Relaxed structures from a DFT study of the gas-phase reaction SiCl3(CH2CH2CH3) + Si(OOH)(OSiH3)3 → Si(OSiH3)3(OOSiCl2(CH2CH2CH3)) + HCl; second reactant: a molecular model of a hydroperoxide, surface modeled: silica

They can include metastable forms and fragments. Learned potentials proposed many of the starting structures.

A free molecule (3 C, 2 Cl, 16 H, 5 O and 5 Si atoms, singlet), relaxed in ωB97X-D3(BJ):
31
pbc="F F F"
C -0.554 2.271 4.039
H 0.283 2.902 3.697
H -0.254 1.8 4.988
H -1.41 2.934 4.246
C -0.912 1.221 2.988
H -1.728 0.582 3.366
H -0.052 0.551 2.822
C -1.329 1.844 1.647
H -2.196 2.516 1.774
H -0.513 2.458 1.23
Si -1.776 0.586 0.383
Cl -3.411 -0.502 0.909
Cl -2.116 1.461 -1.426
O -0.617 -0.61 0.235
O 0.601 0.128 -0.071
Si 1.236 -0.77 -1.341
O 1.475 -2.285 -0.852
Si 0.81 -3.39 0.174
H 0.853 -2.893 1.57
H -0.59 -3.675 -0.226
H 1.62 -4.627 0.06
O 2.624 -0.033 -1.682
Si 3.159 0.995 -2.855
H 2.248 2.163 -2.958
H 3.211 0.289 -4.16
H 4.517 1.444 -2.47
O 0.252 -0.714 -2.617
Si -1.069 -1.489 -3.224
H -0.632 -2.755 -3.866
H -2.037 -1.799 -2.145
H -1.692 -0.604 -4.235

The reactants' complex (3 C, 3 Cl, 17 H, 5 O and 5 Si atoms, singlet), relaxed in ωB97X-D3(BJ):
33
pbc="F F F"
C 2.014 2.36 -0.175
H 1.88 3.452 -0.119
H 2.981 2.164 -0.668
H 1.219 1.951 -0.819
C 1.964 1.723 1.212
H 2.74 2.163 1.861
H 0.998 1.957 1.687
C 2.149 0.201 1.156
H 3.157 -0.065 0.793
H 1.433 -0.251 0.452
Si 1.9 -0.656 2.761
Cl 3.123 0.078 4.212
Cl 2.234 -2.656 2.583
Cl -0.028 -0.432 3.427
O -0.47 -2.338 0.597
H -0.666 -2.237 1.543
O -1.721 -1.946 0
Si -1.413 -0.493 -0.762
O -1.182 0.699 0.301
Si -2.155 1.619 1.262
H -3.055 2.443 0.418
H -2.966 0.746 2.147
H -1.289 2.5 2.077
O -0.101 -0.614 -1.693
Si 0.888 -1.808 -2.257
H 0.155 -3.094 -2.325
H 2.07 -1.936 -1.372
H 1.33 -1.407 -3.615
O -2.755 -0.211 -1.614
Si -3.454 -0.842 -2.967
H -4.668 -1.6 -2.583
H -3.821 0.274 -3.871
H -2.49 -1.745 -3.648
